Relaxed structures from a DFT study of Re on Mo's site at the 1/2⟨111⟩ edge dislocation in Mo (Im-3m)

They can include metastable forms and reference structures, such as a clean host or a free molecule. Learned potentials proposed many of the starting structures, and made any amorphous part.

The defect in the dipole's cell (Mo608Re), relaxed in PBEsol with the first 430 atoms held:
609
Lattice="39.4671 0 0 0.48 30.9928 -2.5555 0 0 7.6665" pbc="T T T"
Mo 0.737 15.525 -1.279
Mo 19.166 15.548 -1.276
Mo 3.352 15.666 -1.283
Mo 16.553 15.688 -1.271
Mo 5.978 15.79 -1.285
Mo 13.926 15.808 -1.269
Mo 8.623 15.868 -1.281
Mo 11.278 15.875 -1.274
Mo 19.305 20.083 -1.265
Mo 3.249 20.169 -1.292
Mo 16.651 20.191 -1.264
Mo 5.921 20.255 -1.288
Mo 8.605 20.305 -1.281
Mo 11.294 20.31 -1.274
Mo 13.979 20.27 -1.267
Mo 3.116 24.606 -1.279
Mo 16.776 24.633 -1.279
Mo 5.853 24.684 -1.278
Mo 8.585 24.732 -1.278
Mo 11.314 24.739 -1.277
Mo 14.043 24.704 -1.277
Mo 19.711 28.874 -1.284
Mo 2.982 28.958 -1.275
Mo 16.897 29.002 -1.282
Mo 5.782 29.067 -1.276
Mo 8.563 29.141 -1.276
Mo 14.105 29.103 -1.283
Mo 11.332 29.156 -1.281
Mo 7.921 9.15 -0.061
Mo 0.536 0.027 -0.001
Mo 17.433 0.123 -0.001
Mo 3.369 0.162 -0.002
Mo 6.193 0.287 -0.003
Mo 14.602 0.259 -0.001
Mo 8.998 0.365 -0.001
Mo 11.792 0.355 -0.001
Mo 26 4.092 0.002
Mo 28.751 4.053 -0.001
Mo 31.499 4.063 -0.003
Mo 34.255 4.121 -0.004
Mo 23.237 4.174 0.003
Mo 37.024 4.211 -0.005
Mo 0.342 4.321 -0.009
Mo 20.457 4.281 0.006
Mo 3.151 4.448 -0.015
Mo 17.654 4.41 0.012
Mo 6.005 4.602 -0.018
Mo 14.806 4.567 0.015
Mo 11.882 4.737 0
Mo 8.942 4.756 -0.001
Mo 26.061 8.509 -0.007
Mo 28.769 8.474 -0.003
Mo 31.477 8.481 0.001
Mo 34.185 8.527 0.005
Mo 23.36 8.578 -0.009
Mo 36.887 8.604 0.007
Mo 20.668 8.673 -0.008
Mo 39.581 8.703 0.005
Mo 2.783 8.817 0
Mo 17.996 8.785 -0.003
Mo 15.368 8.926 0.015
Mo 5.402 8.957 -0.021
Mo 10.372 9.237 0.008
Mo 28.786 12.909 -0.006
Mo 31.459 12.915 0.003
Mo 26.12 12.958 -0.013
Mo 34.122 12.977 0.009
Mo 23.472 13.054 -0.015
Mo 36.768 13.08 0.011
Mo 20.845 13.179 -0.012
Mo 39.395 13.207 0.009
Mo 2.541 13.349 0.006
Mo 18.233 13.32 -0.008
Mo 5.145 13.5 0.004
Mo 15.631 13.474 -0.004
Mo 7.76 13.626 0.002
Mo 13.021 13.609 -0.001
Mo 10.391 13.67 0
Mo 20.969 17.727 0.007
Mo 39.271 17.75 -0.011
Mo 2.426 17.883 -0.013
Mo 18.353 17.864 0.012
Mo 5.066 17.995 -0.012
Mo 15.719 17.981 0.014
Mo 7.724 18.072 -0.007
Mo 10.396 18.096 0.002
Mo 13.065 18.064 0.01
Mo 2.286 22.367 -0.008
Mo 15.813 22.448 0.007
Mo 18.508 22.36 0.006
Mo 4.986 22.452 -0.007
Mo 7.693 22.509 -0.004
Mo 10.401 22.529 0.001
Mo 13.109 22.507 0.004
Mo 2.124 26.756 0.004
Mo 18.688 26.756 -0.007
Mo 4.898 26.854 0.002
Mo 7.657 26.924 0.001
Mo 10.407 26.95 0
Mo 13.156 26.926 -0.003
Mo 15.914 26.857 -0.004
Mo 21.696 30.924 -0.001
Mo 12.836 9.119 0.058
Mo 4.847 6.682 1.25
Mo 7.726 6.818 1.226
Mo 22.242 2.038 1.281
Mo 36.157 2.006 1.274
Mo 38.969 2.127 1.272
Mo 19.421 2.17 1.283
Mo 2.33 2.26 1.269
Mo 16.58 2.319 1.285
Mo 5.179 2.408 1.269
Mo 8.033 2.543 1.271
Mo 13.721 2.477 1.281
Mo 10.875 2.571 1.279
Mo 25.12 6.316 1.276
Mo 27.85 6.268 1.276
Mo 30.578 6.262 1.276
Mo 33.309 6.298 1.277
Mo 22.385 6.396 1.278
Mo 36.044 6.367 1.277
Mo 19.643 6.496 1.283
Mo 38.785 6.46 1.275
Mo 2.066 6.567 1.267
Mo 16.886 6.612 1.296
Mo 14.068 6.742 1.31
Mo 11.056 6.852 1.3
Mo 27.882 10.699 1.27
Mo 30.571 10.69 1.277
Mo 33.258 10.725 1.284
Mo 22.534 10.842 1.262
Mo 25.2 10.752 1.264
Mo 35.934 10.801 1.29
Mo 38.594 10.906 1.29
Mo 1.764 11.03 1.288
Mo 19.887 10.957 1.265
Mo 17.268 11.093 1.27
Mo 4.369 11.178 1.281
Mo 14.681 11.264 1.281
Mo 6.945 11.353 1.271
Mo 12.107 11.42 1.286
Mo 9.524 11.462 1.274
Mo 22.646 15.356 1.27
Mo 38.463 15.43 1.279
Mo 20.036 15.499 1.276
Mo 1.608 15.573 1.275
Mo 17.425 15.642 1.284
Mo 4.225 15.71 1.271
Mo 6.857 15.822 1.271
Mo 14.804 15.772 1.287
Mo 9.509 15.879 1.276
Mo 12.163 15.86 1.284
Mo 20.184 20.042 1.288
Mo 1.477 20.097 1.264
Mo 4.138 20.201 1.263
Mo 14.872 20.248 1.29
Mo 17.538 20.157 1.291
Mo 6.814 20.276 1.27
Mo 9.502 20.311 1.276
Mo 12.19 20.302 1.284
Mo 4.029 24.635 1.277
Mo 17.689 24.604 1.276
Mo 6.765 24.704 1.276
Mo 9.495 24.739 1.278
Mo 12.223 24.732 1.278
Mo 14.953 24.684 1.278
Mo 1.106 28.876 1.282
Mo 3.917 28.997 1.28
Mo 17.833 28.961 1.272
Mo 6.712 29.097 1.28
Mo 12.255 29.145 1.275
Mo 15.033 29.074 1.272
Mo 9.486 29.154 1.278
Mo 37.95 4.246 2.55
Mo 1.275 4.361 2.545
Mo 4.096 4.495 2.539
Mo 6.971 4.659 2.537
Mo 26.964 8.493 2.55
Mo 21.564 8.639 2.547
Mo 24.26 8.552 2.547
Mo 6.254 9.014 2.521
Mo 8.748 9.203 2.507
Mo 27.007 12.936 2.544
Mo 24.353 13.019 2.54
Mo 21.718 13.135 2.542
Mo 19.102 13.271 2.546
Mo 0.676 17.796 2.544
Mo 3.303 17.923 2.542
Mo 5.95 18.025 2.544
Mo 3.185 22.398 2.547
Mo 5.887 22.475 2.549
Mo 19.617 26.718 2.547
Mo 1.48 0.072 2.554
Mo 18.378 0.075 2.554
Mo 4.312 0.206 2.554
Mo 15.544 0.216 2.554
Mo 7.13 0.321 2.553
Mo 12.727 0.331 2.556
Mo 9.93 0.373 2.554
Mo 24.16 4.143 2.558
Mo 26.917 4.074 2.557
Mo 29.666 4.051 2.554
Mo 32.417 4.078 2.552
Mo 35.176 4.148 2.552
Mo 21.386 4.243 2.561
Mo 18.592 4.365 2.566
Mo 15.761 4.51 2.57
Mo 12.871 4.684 2.567
Mo 9.923 4.78 2.555
Mo 29.671 8.472 2.554
Mo 32.38 8.492 2.558
Mo 35.087 8.55 2.561
Mo 37.787 8.635 2.562
Mo 1.008 8.739 2.56
Mo 18.882 8.746 2.551
Mo 3.665 8.86 2.552
Mo 16.235 8.876 2.562
Mo 13.665 9.045 2.599
Mo 11.18 9.222 2.593
Mo 29.677 12.905 2.552
Mo 32.348 12.93 2.561
Mo 35.006 13.008 2.566
Mo 37.646 13.12 2.566
Mo 0.801 13.253 2.564
Mo 3.409 13.399 2.561
Mo 16.498 13.422 2.551
Mo 6.015 13.547 2.559
Mo 13.892 13.569 2.553
Mo 8.635 13.652 2.557
Mo 11.269 13.661 2.556
Mo 19.227 17.82 2.566
Mo 16.6 17.945 2.569
Mo 13.952 18.041 2.567
Mo 8.614 18.086 2.55
Mo 11.287 18.092 2.56
Mo 19.405 22.326 2.561
Mo 16.712 22.421 2.562
Mo 8.596 22.52 2.553
Mo 11.304 22.526 2.557
Mo 14.012 22.491 2.56
Mo 3.05 26.791 2.558
Mo 16.837 26.826 2.55
Mo 5.819 26.882 2.557
Mo 8.574 26.938 2.556
Mo 11.323 26.948 2.554
Mo 14.074 26.907 2.552
Mo 39.539 30.976 2.555
Mo 23.177 1.997 3.836
Mo 37.092 2.045 3.829
Mo 20.364 2.124 3.837
Mo 0.443 2.17 3.827
Mo 3.277 2.308 3.824
Mo 17.53 2.267 3.84
Mo 14.674 2.425 3.839
Mo 6.132 2.458 3.825
Mo 8.98 2.568 3.826
Mo 11.822 2.555 3.837
Mo 26.031 6.296 3.831
Mo 28.759 6.262 3.831
Mo 31.488 6.269 3.831
Mo 34.22 6.318 3.832
Mo 23.297 6.366 3.832
Mo 36.957 6.397 3.832
Mo 0.233 6.494 3.828
Mo 20.558 6.461 3.835
Mo 2.987 6.605 3.816
Mo 17.809 6.572 3.845
Mo 5.788 6.724 3.801
Mo 8.73 6.847 3.791
Mo 26.093 10.73 3.821
Mo 28.778 10.691 3.827
Mo 31.467 10.697 3.834
Mo 34.152 10.747 3.842
Mo 23.421 10.809 3.817
Mo 36.823 10.834 3.845
Mo 20.767 10.916 3.819
Mo 39.476 10.945 3.845
Mo 18.138 11.045 3.824
Mo 2.636 11.076 3.842
Mo 5.231 11.236 3.833
Mo 15.54 11.203 3.832
Mo 7.805 11.399 3.826
Mo 12.967 11.376 3.841
Mo 10.387 11.468 3.835
Mo 23.518 15.311 3.824
Mo 36.719 15.337 3.837
Mo 20.905 15.451 3.829
Mo 39.334 15.478 3.833
Mo 2.48 15.62 3.828
Mo 18.296 15.595 3.837
Mo 15.679 15.732 3.841
Mo 5.101 15.752 3.825
Mo 7.739 15.848 3.828
Mo 13.045 15.837 3.841
Mo 10.394 15.881 3.835
Mo 2.362 20.134 3.819
Mo 18.423 20.121 3.846
Mo 5.028 20.23 3.821
Mo 15.762 20.221 3.846
Mo 7.709 20.293 3.827
Mo 10.398 20.313 3.834
Mo 13.085 20.288 3.841
Mo 2.202 24.575 3.833
Mo 18.602 24.572 3.83
Mo 4.942 24.661 3.832
Mo 7.675 24.72 3.832
Mo 10.405 24.741 3.833
Mo 13.133 24.72 3.833
Mo 15.864 24.66 3.832
Mo 2.045 28.918 3.836
Mo 18.771 28.919 3.827
Mo 4.851 29.034 3.835
Mo 15.964 29.04 3.828
Mo 7.638 29.122 3.835
Mo 13.179 29.128 3.829
Mo 10.409 29.159 3.832
Mo 15.018 6.695 3.86
Mo 12.106 6.833 3.881
Mo 19.324 0.027 5.11
Mo 2.425 0.117 5.11
Mo 5.254 0.248 5.109
Mo 16.488 0.17 5.109
Mo 8.065 0.348 5.109
Mo 13.663 0.298 5.111
Mo 10.86 0.369 5.109
Mo 25.081 4.116 5.113
Mo 27.834 4.061 5.111
Mo 30.582 4.054 5.108
Mo 33.335 4.097 5.107
Mo 22.313 4.207 5.115
Mo 36.099 4.179 5.106
Mo 19.526 4.322 5.119
Mo 38.878 4.283 5.103
Mo 2.211 4.403 5.099
Mo 5.047 4.546 5.093
Mo 16.71 4.458 5.126
Mo 13.843 4.626 5.127
Mo 7.948 4.712 5.099
Mo 10.895 4.772 5.108
Mo 25.16 8.528 5.103
Mo 27.866 8.482 5.106
Mo 30.574 8.474 5.11
Mo 33.283 8.508 5.114
Mo 22.462 8.607 5.102
Mo 35.988 8.576 5.117
Mo 19.774 8.708 5.104
Mo 38.685 8.668 5.117
Mo 1.898 8.776 5.114
Mo 17.114 8.829 5.112
Mo 4.54 8.907 5.101
Mo 14.512 8.981 5.139
Mo 7.095 9.082 5.061
Mo 9.574 9.234 5.087
Mo 27.895 12.919 5.101
Mo 30.568 12.907 5.111
Mo 25.235 12.986 5.096
Mo 33.236 12.951 5.118
Mo 35.888 13.042 5.121
Mo 22.594 13.093 5.096
Mo 19.972 13.224 5.099
Mo 38.521 13.163 5.121
Mo 1.672 13.3 5.119
Mo 4.277 13.45 5.115
Mo 17.365 13.37 5.104
Mo 14.762 13.523 5.107
Mo 6.886 13.59 5.114
Mo 12.146 13.64 5.111
Mo 9.513 13.667 5.112
Mo 1.55 17.84 5.099
Mo 20.099 17.774 5.12
Mo 17.478 17.906 5.124
Mo 4.184 17.96 5.098
Mo 14.837 18.013 5.123
Mo 6.836 18.051 5.101
Mo 9.504 18.094 5.109
Mo 12.177 18.081 5.118
Mo 4.085 22.426 5.103
Mo 17.611 22.392 5.118
Mo 6.79 22.494 5.105
Mo 9.499 22.527 5.11
Mo 12.207 22.519 5.113
Mo 14.913 22.471 5.117
Mo 3.974 26.824 5.113
Mo 17.761 26.792 5.105
Mo 6.739 26.905 5.112
Mo 9.491 26.947 5.111
Mo 12.239 26.94 5.108
Mo 14.993 26.884 5.107
Mo 20.75 30.972 5.11
Mo 12.011 9.179 5.168
Mo 6.746 6.771 6.35
Mo 21.304 2.08 6.392
Mo 38.03 2.085 6.383
Mo 1.385 2.214 6.382
Mo 18.477 2.218 6.394
Mo 4.227 2.357 6.38
Mo 15.628 2.372 6.396
Mo 7.084 2.505 6.384
Mo 12.77 2.521 6.391
Mo 9.927 2.575 6.386
Mo 24.209 6.34 6.387
Mo 26.94 6.28 6.386
Mo 29.668 6.26 6.387
Mo 32.398 6.281 6.387
Mo 35.132 6.341 6.387
Mo 21.472 6.427 6.389
Mo 37.871 6.428 6.387
Mo 1.149 6.53 6.381
Mo 18.727 6.533 6.397
Mo 3.913 6.644 6.367
Mo 15.956 6.653 6.412
Mo 13.098 6.794 6.433
Mo 9.837 6.851 6.375
Mo 26.987 10.712 6.378
Mo 29.674 10.688 6.385
Mo 32.363 10.709 6.392
Mo 24.31 10.779 6.374
Mo 35.044 10.772 6.399
Mo 21.649 10.878 6.373
Mo 37.71 10.868 6.401
Mo 0.888 10.987 6.401
Mo 19.011 11 6.377
Mo 3.505 11.125 6.396
Mo 16.403 11.146 6.383
Mo 6.089 11.297 6.385
Mo 13.826 11.325 6.396
Mo 8.665 11.438 6.381
Mo 11.248 11.452 6.396
Mo 21.775 15.403 6.383
Mo 37.592 15.383 6.391
Mo 29.685 19.537 -1.279
Mo 27.105 19.623 -1.288
Mo 32.26 19.608 -1.27
Mo 24.531 19.794 -1.279
Mo 34.839 19.765 -1.277
Mo 37.434 19.927 -1.288
Mo 21.933 19.953 -1.27
Mo 0.596 20.057 -1.291
Mo 27.977 24.158 -1.335
Mo 25.065 24.303 -1.31
Mo 22.267 24.427 -1.294
Mo 37.083 24.398 -1.261
Mo 19.516 24.538 -1.283
Mo 39.839 24.508 -1.275
Mo 28.252 28.45 -1.282
Mo 31.093 28.434 -1.277
Mo 33.941 28.542 -1.276
Mo 25.404 28.571 -1.285
Mo 22.547 28.73 -1.286
Mo 36.795 28.692 -1.272
Mo 39.632 28.833 -1.273
Mo 31.341 24.154 -1.244
Mo 34.278 24.277 -1.246
Mo 28.803 17.343 -0.002
Mo 26.18 17.43 0.001
Mo 31.435 17.353 -0.002
Mo 34.055 17.457 -0.005
Mo 23.573 17.575 0.002
Mo 36.662 17.604 -0.006
Mo 28.889 21.778 -0.036
Mo 26.403 21.949 -0.05
Mo 33.814 21.989 0.04
Mo 23.836 22.122 -0.011
Mo 36.405 22.142 0.005
Mo 21.19 22.253 0.002
Mo 39.064 22.264 -0.006
Mo 30.154 26.224 -0.007
Mo 27.215 26.309 -0.017
Mo 33.097 26.34 0.015
Mo 24.318 26.486 -0.018
Mo 35.975 26.506 0.015
Mo 21.485 26.634 -0.013
Mo 38.798 26.641 0.008
Mo 30.145 30.63 -0.002
Mo 27.348 30.667 -0.003
Mo 32.945 30.68 -0.001
Mo 24.532 30.781 -0.001
Mo 35.763 30.796 -0.001
Mo 38.594 30.93 -0.001
Mo 31.32 21.801 0.053
Mo 26.016 24.253 1.239
Mo 30.588 1.848 1.275
Mo 25.041 1.925 1.281
Mo 27.819 1.855 1.279
Mo 33.363 1.906 1.273
Mo 27.91 15.141 1.271
Mo 30.563 15.125 1.277
Mo 25.268 15.227 1.267
Mo 33.214 15.181 1.283
Mo 35.846 15.293 1.283
Mo 30.545 19.548 1.284
Mo 27.967 19.583 1.269
Mo 25.389 19.73 1.271
Mo 33.124 19.652 1.285
Mo 35.701 19.825 1.274
Mo 22.803 19.904 1.283
Mo 38.308 19.973 1.266
Mo 29.043 24.151 1.263
Mo 32.339 24.183 1.337
Mo 35.22 24.32 1.308
Mo 23.192 24.387 1.256
Mo 38.006 24.435 1.287
Mo 1.287 24.542 1.279
Mo 20.431 24.503 1.27
Mo 29.202 28.43 1.273
Mo 26.359 28.517 1.274
Mo 32.045 28.467 1.277
Mo 34.895 28.593 1.282
Mo 23.499 28.677 1.269
Mo 37.744 28.742 1.284
Mo 20.654 28.828 1.27
Mo 34.925 17.504 2.55
Mo 37.53 17.654 2.548
Mo 27.224 21.869 2.489
Mo 24.7 22.071 2.536
Mo 0.491 22.299 2.549
Mo 31.138 26.253 2.546
Mo 25.279 26.426 2.539
Mo 22.423 26.587 2.54
Mo 29.681 17.335 2.555
Mo 27.053 17.392 2.555
Mo 32.311 17.379 2.553
Mo 24.441 17.524 2.557
Mo 21.838 17.678 2.561
Mo 29.684 21.807 2.561
Mo 32.146 21.853 2.622
Mo 34.667 22.045 2.579
Mo 22.076 22.214 2.555
Mo 37.288 22.186 2.554
Mo 28.207 26.259 2.554
Mo 34.065 26.4 2.572
Mo 36.921 26.554 2.568
Mo 39.732 26.681 2.562
Mo 28.282 30.646 2.554
Mo 31.076 30.639 2.553
Mo 25.474 30.738 2.553
Mo 33.883 30.716 2.556
Mo 36.706 30.84 2.555
Mo 22.643 30.874 2.554
Mo 28.741 1.844 3.833
Mo 25.969 1.897 3.836
Mo 31.511 1.861 3.83
Mo 34.292 1.935 3.829
Mo 28.794 15.126 3.828
Mo 31.448 15.136 3.835
Mo 26.146 15.192 3.823
Mo 34.093 15.214 3.839
Mo 28.827 19.558 3.827
Mo 31.401 19.576 3.84
Mo 26.245 19.67 3.825
Mo 33.981 19.704 3.836
Mo 23.668 19.851 3.836
Mo 36.566 19.878 3.826
Mo 21.06 19.998 3.843
Mo 39.184 20.016 3.82
Mo 26.995 24.196 3.781
Re 30.275 24.182 3.83
Mo 24.124 24.346 3.806
Mo 21.347 24.465 3.823
Mo 38.923 24.473 3.839
Mo 30.148 28.428 3.833
Mo 27.309 28.476 3.828
Mo 32.99 28.499 3.835
Mo 24.45 28.624 3.825
Mo 35.847 28.644 3.839
Mo 21.599 28.78 3.825
Mo 38.688 28.788 3.838
Mo 33.307 24.227 3.874
Mo 36.16 24.359 3.855
Mo 30.558 17.338 5.109
Mo 27.926 17.361 5.11
Mo 33.183 17.415 5.107
Mo 25.31 17.475 5.113
Mo 22.706 17.627 5.115
Mo 35.794 17.553 5.105
Mo 38.4 17.703 5.102
Mo 28.06 21.812 5.055
Mo 30.503 21.809 5.129
Mo 25.559 22.015 5.077
Mo 35.534 22.096 5.122
Mo 22.959 22.17 5.107
Mo 38.173 22.226 5.108
Mo 1.387 22.334 5.103
Mo 20.299 22.291 5.115
Mo 29.185 26.215 5.105
Mo 32.121 26.292 5.118
Mo 26.24 26.369 5.091
Mo 23.368 26.539 5.094
Mo 35.02 26.451 5.123
Mo 37.862 26.599 5.122
Mo 1.194 26.719 5.116
Mo 20.549 26.677 5.1
Mo 29.214 30.632 5.11
Mo 26.411 30.7 5.108
Mo 32.01 30.656 5.11
Mo 23.588 30.827 5.11
Mo 34.821 30.754 5.111
Mo 37.65 30.885 5.11
Mo 32.985 21.909 5.171
Mo 29.664 1.843 6.387
Mo 26.895 1.872 6.391
Mo 32.436 1.88 6.385
Mo 24.11 1.959 6.392
Mo 35.224 1.969 6.385
Mo 29.678 15.122 6.386
Mo 27.027 15.163 6.38
Mo 32.332 15.155 6.393
Mo 24.392 15.267 6.379
Mo 34.97 15.252 6.395
